Relaxed structures: Pm-3m NbIr3(111) on R3m MoS2(0001)

1 cell of NbIr3(111) on 3 of MoS2(0001), with [1-10] along [10-10]; the film is strained by +0.1% and +0.1% in the plane and +0.1% along its normal. The learned potential PET-MAD placed the film on the substrate, for up to three pairs of terminations. DFT then relaxed up to 6 Å on each side of the interface, with the rest of the substrate held and the rest of the film rigid, and the same atoms of each slab alone.

The interface (18 Ir, 12 Mo, 6 Nb and 24 S atoms), relaxed in r2SCAN+rVV10:
60
Lattice="0 5.5037 0 -4.7663 -2.7519 0 0 0 48" pbc="T T F"
S -3.18 -1.825 6.554
S -1.591 0.926 6.554
S -0.002 3.678 6.554
Mo -3.18 0.008 8.109
Mo -0.003 0.008 8.109
Mo -1.591 2.76 8.109
S -3.179 -1.824 9.663
S -1.591 0.927 9.663
S -0.002 3.679 9.663
S -3.178 0 12.698
S 0 0 12.698
S -1.589 2.752 12.698
Mo -1.589 -0.917 14.252
Mo -3.178 1.835 14.252
Mo 0 1.835 14.252
S -3.178 0 15.807
S 0 0 15.807
S -1.589 2.752 15.807
S -1.589 -0.917 18.901
S -3.178 1.835 18.901
S 0 1.835 18.901
Mo -3.178 -1.835 20.455
Mo -1.589 0.917 20.455
Mo 0 3.669 20.455
S -1.589 -0.917 22.01
S -3.178 1.835 22.01
S 0 1.835 22.01
S -3.214 -1.855 25.015
S -1.558 0.895 25.017
S -4.765 0.953 25.015
Mo -3.179 -0.004 26.531
Mo -1.589 2.752 26.534
Mo -0.001 5.498 26.641
S -3.079 -1.769 28.145
S -4.755 0.79 28.149
S -1.701 0.965 28.142
Ir -2.317 1.35 30.369
Nb -4.752 2.741 30.363
Ir -0.002 2.791 30.372
Ir -2.415 4.082 30.37
Nb -3.166 -0.01 32.55
Ir -0.748 1.362 32.542
Ir -3.186 2.709 32.538
Ir -0.798 4.144 32.542
Ir -3.956 -1.392 34.8
Ir -1.576 -0.008 34.799
Ir -3.964 1.365 34.801
Nb -1.575 2.739 34.87
Ir -4.754 -0.013 37.047
Ir -2.371 1.363 37.047
Nb -4.754 2.74 37.047
Ir -2.37 4.117 37.047
Nb -3.169 -0.011 39.348
Ir -0.783 1.364 39.3
Ir -3.162 2.738 39.299
Ir -0.786 4.111 39.301
Ir -3.939 -1.362 41.473
Ir -1.615 -0.017 41.474
Ir -3.944 1.33 41.472
Nb -1.573 2.735 41.492

The strained slab of Pm-3m NbIr3(111) alone (18 Ir and 6 Nb atoms), relaxed in r2SCAN+rVV10:
24
Lattice="0 5.5037 0 -4.7663 -2.7519 0 0 0 25.6" pbc="T T F"
Nb -4.749 -2.739 7.247
Ir -2.385 -1.349 7.244
Ir -4.723 0.002 7.245
Ir -2.394 1.338 7.243
Nb -3.172 -0.01 9.351
Ir -0.784 1.362 9.428
Ir -3.178 2.743 9.428
Ir -0.784 4.126 9.43
Ir -3.963 -1.378 11.664
Ir -1.577 -0.003 11.666
Ir -3.964 1.375 11.666
Nb -1.579 2.751 11.696
Ir -4.76 -0.008 13.909
Ir -2.377 1.369 13.909
Nb -4.76 2.745 13.909
Ir -2.376 4.122 13.909
Nb -3.175 -0.005 16.209
Ir -0.79 1.37 16.162
Ir -3.168 2.743 16.161
Ir -0.792 4.117 16.163
Ir -3.945 -1.357 18.335
Ir -1.621 -0.012 18.335
Ir -3.95 1.336 18.334
Nb -1.579 2.741 18.353
